Relaxed structures: amorphous Be0.9In0.1O1.05 on 4H-SiC

The learned potential PET-MAD made the insulator by melting and quenching. DFT then relaxed each cell, the stacks only partly.

A cell of the glass alone (Be68In8O80), relaxed in r2SCAN:
156
Lattice="11.5703 -0.0314 -0.0006 -0.0314 11.3104 0.0669 -0.0006 0.0669 11.3138" pbc="T T T"
O 3.446 6.374 0.159
Be 7.231 1.135 0.443
O 11.05 11.199 0.387
O 2.113 8.367 0.531
O 0.814 5.907 0.611
O 2.974 10.917 0.587
O 6.283 6.635 0.689
O 6.885 9.49 0.715
Be 9.529 11.03 0.654
O 7.979 2.808 0.791
Be 2.587 1.308 0.923
O 10.208 4.28 0.859
Be 7.788 6.755 0.88
Be 5.853 8.237 0.868
Be 2.069 6.757 1.077
Be -0.01 4.872 1.33
Be 2.558 9.597 1.337
Be 9.427 3.091 1.428
Be 0.244 0.338 1.638
O 1.162 1.591 1.66
O 3.929 1.707 1.68
O 6.57 1.054 1.892
Be 4.241 3.159 1.942
In 4.742 5.867 1.876
Be 7.954 9.448 1.879
O 9.301 10.161 1.891
O 3.276 4.304 1.966
Be 7.016 2.563 2.118
O 8.197 7.71 2.103
Be 5.104 0.853 2.236
Be 0.179 2.6 2.267
O 10.219 2.138 2.424
O 5.712 3.558 2.43
O 5.454 8.219 2.441
Be 10.573 9.682 2.553
O 0.517 4.152 2.674
O 2.345 6.576 2.71
Be 9.567 7.256 2.744
Be 2.102 4.728 2.903
O 10.784 8.188 2.877
O 2.563 9.499 2.85
Be 5.602 9.68 2.979
O 0.118 10.711 2.976
Be 6.939 7.983 3.108
O 4.715 10.895 3.094
O 7.139 9.695 3.322
Be 9.072 1.661 3.445
O 7.935 2.694 3.443
O 9.361 5.918 3.475
Be 3.25 10.713 3.488
In 1.186 8.137 3.608
O 4.82 5.939 4.005
Be 3.22 6.126 4.186
O 8.989 0.346 4.309
O 2.473 0.365 4.288
Be 0.976 11.022 4.332
In 6.278 3.459 4.438
O 2.384 4.82 4.428
Be 7.933 10.48 4.421
In 10.913 4.926 4.45
O 7.124 7.343 4.549
Be 8.35 6.152 4.691
Be 6.027 6.194 5.011
O 0.35 6.698 5.076
Be 10.192 11.208 5.138
O 0.009 0.675 5.199
O 7.197 5.1 5.275
Be 6.694 8.664 5.33
Be 2.675 1.351 5.394
O 2.892 7.308 5.433
O 1.202 9.556 5.369
Be 0.217 2.175 5.514
O 10.632 3.19 5.575
O 5.182 8.893 5.552
O 7.755 9.646 5.704
O 1.695 2.58 5.757
Be 2.439 4.122 5.801
Be 4.395 7.591 5.811
O 9.356 5.99 6.008
O 10.223 9.942 6.076
O 5.953 2.424 6.169
Be 1.577 6.478 6.175
Be 2.182 8.644 6.275
O 3.945 3.949 6.434
O 5.286 6.474 6.451
In 10.682 7.577 6.532
Be 8.135 5.146 6.643
Be 4.658 9.907 6.6
Be 9.621 2.858 6.707
O 3.411 1.302 6.768
O 1.633 5.088 6.831
Be 8.802 9.684 6.812
Be 4.525 2.562 6.939
Be 7.108 2.449 7.122
O 8.268 3.559 7.125
Be 4.577 5.175 7.07
O 3.211 9.497 7.103
In 0.38 10.59 7.125
Be 2.041 2.065 7.321
O 1.192 7.697 7.276
O 5.404 10.968 7.373
O 9.831 1.588 7.518
O 9.393 8.455 7.841
O 0.95 1.071 7.888
Be 4.29 0.562 7.982
O 8.313 10.665 7.97
Be 8.62 0.843 8.08
O 7.636 5.708 8.079
Be 6.095 6.41 8.07
Be 6.7 10.955 8.249
O 7.202 1.436 8.296
Be 1.868 4.664 8.261
Be 11.007 1.259 8.527
O 2.162 3.139 8.539
O 5.019 5.348 8.511
O 4.672 2.118 8.609
Be 3.157 9.568 8.645
Be 7.899 4.258 8.705
Be 1.63 7.301 8.839
O 6.334 7.736 8.828
Be 9.393 9.892 8.943
O 10.647 10.912 8.98
O 3.608 10.951 9.262
Be 6.093 2.042 9.374
O 1.998 5.711 9.381
In 8.373 7.393 9.361
O 2.829 8.268 9.402
Be 1.273 2.246 9.537
O 11.319 2.389 9.608
Be 3.438 2.708 9.604
O 6.631 3.64 9.648
Be 5.213 4.337 9.602
O 6.431 10.222 9.64
Be 10.559 3.696 9.695
Be 5.809 8.793 9.721
O 8.982 3.851 9.823
O 10.943 5.172 9.827
O 0.451 7.661 9.841
O 1.268 10.279 10.025
O 8.857 9.249 10.228
Be 11.45 10.775 10.32
Be 2.433 11.301 10.344
O 3.937 3.993 10.382
Be 3.121 5.321 10.434
Be 0.479 6.169 10.359
Be 1.392 8.746 10.415
O 2.397 1.644 10.478
Be 7.797 3.408 10.694
O 5.998 1.383 10.762
Be 3.454 7.92 10.847
Be 7.686 10.173 10.757
Be 9.724 5.161 10.874
O 4.81 8.719 10.98
In 4.971 10.926 11.048
O 8.347 0.294 11.127
O 8.736 6.325 11.099

A cell of the glass alone (Be68In8O80), relaxed in r2SCAN:
156
Lattice="11.4799 0.1363 0.0154 0.1363 11.0292 0.0341 0.0154 0.0341 11.4613" pbc="T T T"
Be 6.302 4.422 0.05
In 6.853 10.54 0.17
O 2.871 1.005 0.294
O 2.701 6.218 0.323
O 5.396 9.099 0.251
Be 8.041 2.333 0.362
O 10.047 7.021 0.392
Be 2.457 10.01 0.45
In 6.385 7.039 0.567
Be 9.402 8.421 0.832
O 0.954 10.071 0.815
O 7.764 8.534 1.149
In 2.974 4.298 1.198
O 7.672 0.84 1.298
O 10.48 1.044 1.347
O 1.122 2.874 1.382
O 8.759 3.206 1.531
Be 4.534 8.931 1.485
Be 3.477 0.631 1.724
O 6.653 5.01 1.683
O 3.446 9.922 1.746
Be 8.183 4.608 1.814
Be 10.18 6.62 1.839
Be 0.166 10.822 1.903
Be 9.071 0.832 2.007
O 4.939 7.672 2.263
O 4.821 1.085 2.389
In 10.638 3.087 2.433
O 9.264 5.506 2.401
O 9.677 8.338 2.521
Be 8.142 8.271 2.654
O 2.229 0.7 2.821
Be 1.809 2.27 2.771
Be 3.732 6.776 2.771
O 4.238 5.311 2.915
O 3.146 3.137 2.988
O 11.347 6.612 3.009
Be 5.825 4.726 3.053
Be 2.889 10.298 3.149
In 6.723 1.104 3.283
O 2.465 7.451 3.304
O 11.604 10.699 3.435
O 8.803 0.927 3.512
Be 4.407 2.221 3.469
Be 1.344 6.415 3.528
Be 10.805 8.016 3.509
O 7.145 7.632 3.644
O 5.893 3.061 3.724
Be 5.602 7.646 3.717
O 0.589 2.185 3.782
Be 10.097 5.596 3.75
Be 3.237 4.527 3.918
Be 1.027 0.623 4.01
O 1.807 5.148 4.17
Be 7.658 6.299 4.326
O 10.485 4.189 4.359
O 6.589 5.223 4.454
O 3.336 9.755 4.467
Be 3.036 8.16 4.662
O 6.447 10.606 4.772
O 4.082 1.71 4.939
O 9.101 6.243 4.88
O 4.595 7.543 4.888
In 10.07 10.775 4.886
Be 6.364 3.818 5.046
O 10.878 8.25 4.972
Be 11.465 3.04 5.074
O 8.69 9.267 5.18
Be 7.214 9.371 5.34
O 1.474 0.345 5.463
O 3.577 4.253 5.498
Be 9.449 7.844 5.57
Be 1.974 4.811 5.69
Be 9.628 4.767 5.679
O 10.614 1.785 5.841
Be 3.411 2.719 5.796
Be 2.34 9.989 5.8
In 4.708 10.944 5.79
O 1.867 8.384 5.868
O 1.011 3.561 6.148
Be 0.264 8.669 6.079
O 8.63 3.566 6.155
Be 5.31 7.462 6.244
O 6.582 8.359 6.38
Be 0.312 0.65 6.488
O 11.25 10.339 6.63
O 6.185 3.473 6.669
Be 9.652 2.557 6.781
O 10.463 5.215 6.947
O 3.343 10.133 7.047
O 1.773 5.779 7.062
O 9.072 7.512 7.102
Be 7.651 4.089 7.211
Be 1.571 7.518 7.233
O 3.114 2.656 7.32
Be 0.412 4.688 7.286
Be 7.593 7.727 7.36
Be 1.526 2.755 7.454
In 4.456 4.533 7.453
O 5.05 6.529 7.476
O 11.577 8.094 7.546
Be 6.248 2.164 7.644
O 5.253 0.945 7.663
Be 9.404 5.94 7.806
O 0.784 1.395 7.871
O 7.953 5.259 8.095
Be 11.421 9.673 8.1
Be 3.921 1.812 8.334
O 9.84 2.439 8.314
Be 10.13 7.957 8.273
Be 2.542 6.191 8.398
Be 2.782 10.415 8.389
O 0.734 3.725 8.609
O 2.41 7.655 8.604
O 7.235 2.208 8.784
Be 11.311 2.483 8.811
Be 5.537 7.103 8.838
O 7.075 7.569 8.853
O 10.098 9.422 8.862
O 1.291 10.084 8.909
Be 5.493 11.026 8.969
O 5.399 9.507 9.091
Be 1.194 0.644 9.213
O 3.018 0.743 9.161
O 4.749 2.97 9.199
O 3.335 5.203 9.24
Be 8.701 2.16 9.277
O 9.676 6.618 9.282
Be 6.855 9.047 9.252
Be 7.945 6.136 9.435
Be 1.901 8.673 9.722
O 7.833 9.952 9.948
Be 6.096 2.336 9.996
Be 1.224 4.29 9.973
Be 3.809 3.881 10.1
Be 9.357 9.74 10.091
O 4.841 7.197 10.244
O 5.361 0.755 10.345
O 0.375 1.533 10.375
Be 4.534 8.838 10.35
Be 3.761 0.76 10.542
Be 10.593 6.459 10.529
O 0.467 5.478 10.598
O 3.092 9.406 10.604
O 9.113 1.816 10.723
O 2.366 3.412 10.707
O 7.196 5.665 10.738
Be 3.894 6.013 10.68
O 0.834 8.028 10.723
Be 1.351 6.64 11.145
Be 10.502 1.414 11.232
O 6.735 2.979 11.252
O 4.659 4.653 11.292
Be 1.646 2.145 11.441
Be 11.568 9.302 11.445
O 10.035 9.643 11.475

A cell of the glass alone (Be68In8O80), relaxed in r2SCAN:
156
Lattice="11.5294 0.0453 -0.0685 0.0453 11.5066 -0.0046 -0.0685 -0.0046 11.4648" pbc="T T T"
In 9.127 7.165 -0.041
Be 4.441 8.972 0.008
In 7.162 9.705 0.006
Be 4.893 11.327 0.08
O 8.065 5.449 0.169
O 8.886 10.975 0.274
O 3.674 7.602 0.403
O 0.952 4.451 0.48
Be 5.3 6.776 0.489
O 3.818 0.849 0.609
O 10.062 3.739 0.614
Be 0.293 5.895 0.64
Be 10.431 2.188 0.889
Be 8.751 4.358 0.996
O 10.295 8.684 1.046
O 5.138 10.066 1.04
O 1.413 8.748 1.097
O 7.817 8.229 1.539
Be 2.646 7.869 1.57
O 0.394 2.1 1.68
Be 9.067 11.407 1.73
Be 0.84 3.534 1.813
Be 0.096 8.406 1.924
Be 3.234 0.578 2.03
O 9.296 1.439 1.971
O 0.04 6.498 2.012
O 5.627 6.709 2.056
Be 7.967 2.268 2.225
O 8.008 3.813 2.224
O 1.919 11.372 2.242
Be 9.169 8.77 2.268
Be 4.789 9.633 2.448
Be 0.693 0.844 2.533
Be 1.837 9.806 2.55
O 2.52 6.641 2.558
O 3.316 9.174 2.623
O 6.734 1.563 2.743
Be 6.777 7.757 2.729
O 8.976 10.265 2.701
Be 5.264 2.072 2.781
O 4.888 3.571 2.825
Be 1.243 5.973 3.073
O 4.058 1.151 3.224
O 1.326 4.224 3.174
In 6.357 5.036 3.215
Be 10.615 6.409 3.22
O 0.472 9.258 3.291
O 9.755 7.738 3.404
O 5.757 8.939 3.439
O 11.3 0.56 3.633
Be 9.941 1.421 3.563
In 4.151 7.436 3.591
Be 8.785 3.96 3.781
O 9.594 5.351 3.847
Be 7.131 0.702 3.997
In 3.281 3.994 4.015
O 7.313 6.831 3.96
O 9.926 2.892 4.079
Be 8.882 10.361 4.234
Be 8.825 6.715 4.273
Be 0.15 10.602 4.345
Be 4.497 0.42 4.54
O 8.64 0.555 4.454
O 0.377 6.221 4.462
O 5.991 11.42 4.522
O 7.429 3.98 4.653
O 4.285 5.68 4.737
Be 6.272 9.868 4.785
In 11.272 4.223 4.884
In 11.148 8.288 5.043
O 7.807 9.541 5.026
O 10.298 10.288 5.124
O 3.194 8.02 5.413
O 1.411 10.247 5.414
Be 9.689 0.197 5.566
O 3.609 0.263 5.791
Be 8.126 8.301 5.799
Be 2.04 0.009 5.89
O 2.836 3.39 5.913
Be 3.645 6.534 5.926
O 9.386 7.348 5.893
Be 7.453 4.292 6.098
Be 2.129 9.05 6.19
O 5.411 9.587 6.177
O 1.399 1.212 6.541
Be 4.238 8.58 6.492
O 10.016 1.162 6.663
Be 2.754 1.974 6.7
O 0.933 8.036 6.809
O 11.152 3.362 6.855
Be 6.32 6.746 6.864
Be 4.438 10.815 6.866
O 6.716 5.308 7.043
O 2.652 5.918 7.031
O 4.83 7.103 6.951
O 7.288 7.928 7.034
Be 9.628 2.773 7.113
O 8.54 3.865 7.072
Be 2.637 4.332 7.149
Be 0.087 1.619 7.217
Be 1.225 6.547 7.301
Be 6.354 9.108 7.324
O 3.264 9.531 7.387
Be 9.459 7.372 7.533
O 5.253 0.121 7.908
O 6.177 2.719 7.896
Be 5.071 1.648 7.963
O 3.581 2.037 8.04
Be 8.128 5.118 8.096
O 0.169 5.796 8.075
Be 3.985 6.314 8.091
O 10.26 8.64 8.112
Be 9.696 0.792 8.211
Be 0.306 4.163 8.197
Be 5.918 4.282 8.18
Be 0.283 8.584 8.183
O 1.796 3.77 8.294
Be 7.651 2.96 8.413
O 9.163 6.196 8.524
O 4.546 4.912 8.595
O 11.281 1.328 8.7
O 8.988 2.189 8.659
O 5.971 9.326 8.767
Be 2.967 9.026 8.903
Be 2.722 2.814 9.019
O 9.168 11.11 8.999
Be 10.564 5.701 9.112
Be 9.48 9.598 9.058
Be 5.739 10.845 9.112
O 3.825 7.485 9.206
O 1.404 8.814 9.201
O 7.249 4.393 9.278
Be 10.304 2.439 9.519
O 10.855 3.961 9.474
Be 5.2 8.285 9.559
Be 4.3 5.025 10.117
Be 0.083 0.683 10.211
O 8.841 8.895 10.342
O 3.602 9.747 10.315
Be 9.539 0.115 10.503
O 2.851 5.477 10.533
Be 3.157 6.944 10.539
O 6.009 11.303 10.55
O 1.548 0.557 10.647
O 2.759 2.893 10.579
Be 6.877 5.065 10.634
O 11.002 10.584 10.625
O 10.806 6.078 10.804
O 10.313 1.506 10.871
In 1.521 10.021 10.923
Be 2.127 4.236 10.986
Be 10.889 4.368 10.979
O 5.75 8.082 10.986
Be 2.682 1.439 11.111
O 5.439 5.443 11.053
Be 9.921 9.743 11.399

A cell of the glass alone (Be68In8O80), relaxed in r2SCAN:
156
Lattice="11.3581 -0.0352 -0.0845 -0.0352 11.2633 -0.0162 -0.0845 -0.0162 11.5589" pbc="T T T"
O 11.189 1.601 0.042
O 5.205 2.126 0.148
O 2.234 1.63 0.303
O 4.02 10.949 0.323
O 8.485 7.314 0.434
Be 5.504 0.567 0.482
O 8.526 1.635 0.513
In 7.52 5.36 0.791
Be 9.976 1.351 0.895
O 9.578 4.661 0.901
Be 3.254 7.721 0.909
Be 0.274 9.515 0.915
Be 0.97 1.017 1.039
O 5.212 4.997 1.073
Be 5.124 3.252 1.332
Be 0.926 7.081 1.27
O 1.815 8.366 1.302
O 8.125 9.969 1.428
Be 8.886 8.299 1.583
Be 2.539 2.272 1.738
O 0.887 10.8 1.66
Be 7.932 2.316 1.824
O 10.398 9.021 1.796
Be 4.283 10.826 1.849
O 6.726 3.28 1.851
O 5.731 11.189 1.916
Be 5.295 6.267 1.998
O 4.234 7.366 2.063
Be 7.166 11.004 2.128
O 3.754 3.039 2.162
Be 10.087 3.994 2.203
O 10.128 0.564 2.317
Be 9.556 10.308 2.362
O 1.185 1.851 2.546
O 0.109 6.737 2.482
O 6.778 6.209 2.635
O 9.124 2.911 2.746
Be 0.327 0.485 2.975
O 7.68 0.92 2.998
Be 10.706 7.915 2.991
O 0.031 4.278 3.052
O 8.971 7.617 3.104
O 3.469 10.814 3.129
In 1.926 9.467 3.163
Be 9.188 1.459 3.349
Be 3.605 3.855 3.475
Be 0.809 3.063 3.581
Be 0.394 5.68 3.552
Be 3.74 7.027 3.626
In 6.94 4.24 3.673
O 3.267 5.464 3.664
Be 7.826 6.72 3.811
Be 6.544 1.367 3.972
O 9.251 9.994 3.972
Be 8.526 8.676 4.111
O 2.743 7.996 4.29
O 0.227 8.573 4.286
Be 4.103 0.129 4.447
O 2.242 3.433 4.37
O 4.985 3.931 4.401
O 5.137 1.224 4.502
O 0.297 11.226 4.48
O 8.182 5.484 4.703
O 5.051 6.716 4.743
O 7.066 2.558 4.85
Be 2.263 5.027 4.845
O 9.314 1.166 4.927
Be 4.403 5.328 4.913
O 7.374 8.119 4.933
Be 10.952 9.808 4.856
O 1.024 5.992 4.978
Be 8.697 11.002 5.002
O 0.156 2.511 5.058
Be 1.455 7.627 5.165
Be 5.397 2.628 5.311
Be 5.888 7.772 5.327
Be 10.902 1.041 5.37
Be 1.676 2.521 5.449
Be 8.33 2.24 5.704
O 3.569 10.808 5.8
O 7.552 10.636 5.895
Be 8.819 5.045 6.015
Be 10.799 3.193 6.169
O 3.375 4.951 6.166
O 9.265 3.498 6.269
Be 7.289 9.139 6.332
O 10.562 9.741 6.349
O 5.617 8.765 6.523
Be 2.488 0.288 6.593
Be 4.331 9.748 6.595
O 2.223 1.817 6.656
O 5.078 2.925 6.814
O 1.853 8.062 6.757
O 10.85 1.014 6.999
O 9.364 6.095 6.983
Be 7.332 0.297 7.112
O 7.616 1.783 7.106
Be 3.771 3.649 7.117
O 0.338 3.751 7.375
Be -0.083 10.834 7.415
In 2.784 6.399 7.494
O 8.301 8.713 7.598
Be 9.853 9.177 7.588
Be 8.545 2.96 7.744
O 1.603 10.771 7.684
Be 6.298 2.81 7.778
Be 1.55 2.807 7.903
O 7.384 4.019 8.036
In 11.083 5.604 7.976
Be 8.813 7.183 8.014
Be 2.197 9.181 7.979
Be 5.101 8.373 8.13
O 3.938 9.552 8.094
O 2.806 3.621 8.326
O 6.807 10.854 8.324
Be 10.743 1.693 8.4
O 4.435 7.001 8.494
O 10.387 7.682 8.717
O 10.596 10.171 8.709
Be 1.906 0.58 8.864
Be 7.467 9.52 8.887
O 9.4 2.301 8.95
O 1.527 5.98 9.146
O 0.875 1.742 9.168
O 5.875 2.14 9.223
Be 7.657 4.948 9.184
O 7.957 6.503 9.188
O 6.212 8.591 9.294
O 1.616 8.626 9.356
Be 0.14 8.941 9.443
In 5.042 10.99 9.375
O 3.231 0.656 9.633
Be 2.762 3.997 9.809
Be 6.726 7.216 9.789
O 10.454 5.044 10.006
Be 4.449 7.063 10.033
Be 9.9 10.001 10.08
In 7.696 1.864 10.19
Be 1.843 7.291 10.201
O 8.423 9.817 10.208
Be 4.977 2.782 10.336
O 4.223 4.142 10.318
Be 0.698 5.177 10.536
O 7.899 4.207 10.558
O 5.75 6.391 10.647
O 1.454 3.849 10.688
In 9.984 7.083 10.743
Be 0.94 2.35 10.788
O 10.952 9.2 10.912
O 6.496 -0.032 11.015
Be 9.444 4.326 10.956
O 3.267 7.212 10.982
Be 3.136 0.684 11.177
Be 4.85 5.215 11.174
O 0.69 6.603 11.358
Be 7.607 10.257 11.427

A cell of the glass alone (Be68In8O80), relaxed in r2SCAN:
156
Lattice="11.6583 -0.0969 -0.046 -0.0969 10.9655 -0.0484 -0.046 -0.0484 11.3116" pbc="T T T"
O 1.978 6.882 0.113
In 4.027 9.227 0.243
In 1.389 4.787 0.344
O 4.768 7.132 0.352
In 4.986 3.601 0.612
Be 5.848 0.37 0.662
O 0.099 3.177 0.707
O 7.922 6.343 0.766
Be 7.422 4.833 1.104
O 9.829 8.461 1.248
O 2.789 10.73 1.161
Be 11.401 8.592 1.356
In 10.253 4.724 1.49
O 5.655 9.986 1.476
O 4.931 1.705 1.55
O 8.468 3.881 1.748
Be 5.443 6.652 1.738
Be 1.773 7.031 1.785
Be 3.666 0.823 1.925
O 5.873 5.132 1.887
Be 8.598 7.205 1.882
Be 1.93 9.736 1.877
O 10.571 1.266 2.102
O 2.702 8.375 2.096
Be 0.017 2.535 2.205
O 1.927 5.51 2.213
Be 9.049 9.319 2.198
Be 0.113 0.47 2.418
O 0.301 7.495 2.402
O 0.461 9.908 2.387
O 7.848 8.457 2.629
Be 6.34 9.08 2.585
O 1.196 1.545 2.689
Be 9.285 0.842 2.753
O 7.882 1.437 2.788
O 9.528 6.222 2.85
O 11.547 3.846 3.028
O 5.498 7.657 2.972
Be 8.182 3.007 3.06
Be 4.704 2.264 3.175
Be 10.636 7.161 3.218
Be 1.138 4.818 3.305
O 9.25 10.372 3.256
O 4.212 3.716 3.415
Be 6.832 0.671 3.539
O 3.552 1.147 3.469
Be 5.644 4.573 3.499
Be 0.423 8.673 3.628
Be 2.062 1.119 3.819
O 6.978 3.749 3.937
O 6.615 10.124 3.94
In 3.663 8.312 3.965
Be 8.113 9.61 4.037
O 9.355 3.18 4.1
O 5.767 1.565 4.236
O 10.676 8.264 4.23
Be 3.164 4.332 4.493
Be 6.256 6.956 4.487
Be 10.805 3.311 4.569
Be 4.528 0.69 4.658
O 1.722 4.93 4.677
In 8.718 5.029 4.737
O 5.368 5.655 4.65
O 1.523 8.593 4.754
O 4.165 10.126 4.909
O 1.811 0.302 5.109
Be 6.735 2.632 5.111
O 7.746 6.788 5.106
O 11.565 2.163 5.328
Be 10.18 9.273 5.25
Be 5.709 9.71 5.312
O 5.844 8.134 5.569
O 8.607 9.371 5.561
O 10.754 4.65 5.698
O 3.389 7.248 5.735
Be 0.533 0.944 5.8
Be 1.876 7.396 5.796
Be 1.224 9.789 5.796
O 3.581 3.966 5.949
Be 0.672 5.112 5.945
Be 5.141 4.861 5.998
Be 7.654 8.084 6.043
O 11.309 10.088 6.008
Be 3.031 10.847 5.988
O 4.146 1.226 6.247
Be 4.49 2.752 6.197
O 5.864 3.445 6.247
O 7.695 1.936 6.294
Be 4.808 7.155 6.254
O 0.879 6.602 6.61
O 6.09 10.506 6.573
Be 0.125 2.652 6.899
O 8.397 4.502 6.916
O 2.348 9.87 7.001
In 8.144 0.063 7.08
Be 5.314 0.608 7.16
Be 7.324 3.213 7.185
O 1.137 4.006 7.17
Be 2.666 4.145 7.202
Be 10.025 4.398 7.192
O 5.255 5.975 7.19
O 0.683 1.199 7.382
Be 11.225 10.745 7.455
O 7.701 8.016 7.605
In 7.323 6.026 7.896
O 10.643 3.047 7.954
Be 0.238 6.618 7.983
O 9.959 0.354 8.073
O 3.54 4.323 8.414
O 10.859 5.436 8.388
Be 0.234 4.13 8.529
Be 2.398 10.167 8.532
O 5.426 1.088 8.593
Be 4.494 5.594 8.637
O 6.729 3.355 8.664
Be 1.11 0.919 8.879
Be 10.056 1.838 8.857
O 0.237 10.16 8.868
Be 5.471 2.581 9.032
Be 7.409 8.738 8.964
O 2.622 0.656 9.131
O 7.376 10.324 9.074
O 0.852 7.402 9.171
Be 2.425 7.622 9.293
O 3.638 6.749 9.371
Be 10.667 10.82 9.607
Be 6.233 0.175 9.74
Be 4.007 0.975 9.731
O 8.363 5.397 9.668
O 5.783 5.498 9.669
Be 9.96 5.968 9.723
O 2.503 9.104 9.733
O 11.531 1.289 9.811
O 1.246 3.619 9.78
Be 3.103 3.713 9.753
Be 7.02 4.424 9.819
Be 0.804 9.017 9.778
O 8.895 1.795 9.919
O 4.248 2.555 10.1
O 9.51 7.479 10.06
O 6.87 7.806 10.075
Be 8.479 0.198 10.244
Be 5.717 6.872 10.388
O 9.612 10.218 10.546
O 4.776 10.841 10.54
Be 0.32 2.592 10.612
Be 8.136 6.839 10.575
Be 7.735 2.251 10.832
Be 0.445 7.109 10.777
Be 3.431 6.301 10.915
Be 9.973 8.706 10.902
O 7.034 0.853 11.088
O 3.378 4.676 11.09
O 11.113 5.706 11.101
O 6.924 3.625 11.185
O 0.079 8.651 11.166

A cell of the glass alone (Be68In8O80), relaxed in r2SCAN:
156
Lattice="11.4195 0.1927 -0.1157 0.1927 11.2512 -0.0103 -0.1157 -0.0103 11.5766" pbc="T T T"
O 3.854 5.801 -0.044
O 2.278 9.403 0.022
O 10.442 4.17 0.054
O 4.601 10.664 0.126
Be 4.97 2.38 0.182
Be 7.076 5.898 0.24
O 5.977 3.601 0.273
Be 8.979 4.14 0.415
Be 10.799 9.824 0.392
O 9.551 10.78 0.637
In 6.741 11.229 0.58
Be 2.191 3.194 0.667
Be 10.51 0.728 0.814
O 0.961 2.155 0.794
O 10.916 8.353 0.837
Be 0.475 6.759 1
O 0.565 10.798 1.045
O 4.446 8.185 1.128
Be 3.94 0.42 1.212
O 2.044 7.005 1.187
Be 2.876 5.586 1.315
O 1.785 4.437 1.446
Be 2.036 10.046 1.474
O 4.907 1.519 1.575
Be 6.721 4.005 1.637
Be 1.21 0.898 1.657
O 6.755 5.655 1.733
O 2.607 0.253 1.836
O 8.356 3.578 1.763
O 6.759 9.496 1.768
Be 3.108 7.844 1.93
O 7.634 0.889 2.039
O 11.23 6.161 2.049
O 10.008 1.409 2.138
Be 0.331 4.534 2.141
Be 9.106 11.242 2.134
Be 5.487 8.721 2.151
Be 8.512 2.099 2.383
O 3.834 5.84 2.615
O 2.526 9.127 2.679
Be 11.14 2.299 2.77
Be 4.676 2.529 2.77
Be 5.34 5.423 2.85
In 10.198 7.766 2.775
Be 7.881 9.139 2.772
O 5.721 3.72 2.93
O 10.856 3.779 3.001
O 8.137 7.647 3.043
Be 9.27 3.983 3.23
Be 7.455 6.214 3.178
O 9.119 10.05 3.173
O 0.913 1.163 3.329
Be 2.773 0.946 3.353
O 3.308 2.416 3.443
O 5.004 8.586 3.607
Be 2.794 5.854 3.733
Be 1.638 8.666 3.927
Be 3.752 9.521 3.874
O 8.57 2.513 4.042
O 8.52 5.167 3.991
O 6.081 6.109 4.046
O 11.47 9.187 3.986
O 1.995 7.105 4.194
O 3.915 11.138 4.15
O 2.157 4.632 4.417
Be 10.184 10.168 4.358
Be 5.673 7.51 4.541
Be 2.738 3.241 4.62
Be 0.425 0.546 4.689
In 6.793 3.537 4.791
O 10.363 6.964 4.81
O 10.327 0.455 4.899
Be 8.971 1.336 4.98
O 2.755 9.245 5.147
Be 4.934 0.433 5.232
Be 9.183 5.991 5.156
O 5.418 1.984 5.29
In 0.713 5.714 5.351
Be 11.044 8.414 5.38
Be 2.98 10.778 5.51
O 1.493 0.37 5.715
Be 2.454 7.798 5.716
O 6.249 10.654 5.7
O 9.897 9.468 5.938
O 5.985 7.887 5.978
O 2.802 2.77 6.099
O 8.346 0.741 6.246
O 0.894 7.73 6.326
Be 4.356 2.29 6.443
Be 5.811 9.348 6.368
O 3.458 6.941 6.477
Be 9.9 11.153 6.474
O 3.817 0.471 6.597
Be 2.333 1.325 6.611
Be 6.952 0.225 6.694
O 9.024 5.8 6.668
O 7.084 4.019 6.761
Be 4.829 7.52 6.96
O 0.084 4.757 7.103
Be 7.698 5.32 7.315
Be 9.508 8.892 7.339
O 4.873 9.357 7.625
O 4.908 2.939 7.736
Be 10.161 5.431 7.659
Be 0.779 7.756 7.834
Be 4.783 10.957 7.847
Be 6.45 3.157 7.902
O 10.653 11.277 7.877
Be 3.246 6.472 7.977
O 1.716 1.603 8.07
In 1.583 3.687 8.05
O 6.329 0.215 8.176
O 10.779 8.385 8.193
O 3.12 4.908 8.39
O 4.88 6.941 8.436
O 8.759 9.657 8.428
Be 4.391 4.086 8.568
O 1.94 7.233 8.632
O 7.29 5.869 8.668
Be 10.314 10.056 8.83
In 11.212 1.5 9.039
Be 5.043 8.54 9.04
Be 2.337 0.592 9.116
Be 7.412 10.247 9.07
O 3.908 11.281 9.114
O 7.107 2.749 9.25
O 9.905 5.519 9.194
Be 5.853 6.037 9.282
Be 6.645 1.263 9.491
O 5.278 4.582 9.733
O 6.467 9.119 9.698
O 0.257 3.29 9.8
Be 8.405 5.816 9.772
O 1.281 0.238 10.111
In 10.35 7.744 10.186
O 7.646 0.155 10.288
Be 10.902 4.895 10.312
O 4.05 8.278 10.324
O 10.974 9.884 10.32
Be 4.437 0.216 10.387
Be 6.622 3.792 10.372
Be 7.094 7.929 10.381
In 2.226 7.132 10.625
O 8.461 7.29 10.599
O 5.465 1.297 10.661
Be 8.969 0.395 10.931
O 6.1 6.803 10.904
Be 1.067 10.311 10.935
O 10.103 1.488 10.956
O 7.851 4.827 11.005
O 0.31 6.145 10.973
Be 4.369 4.4 11.113
Be 11.107 2.855 11.303
O 3.433 3.11 11.441
Be 4.673 7.181 11.418
Be 3.751 9.261 11.489
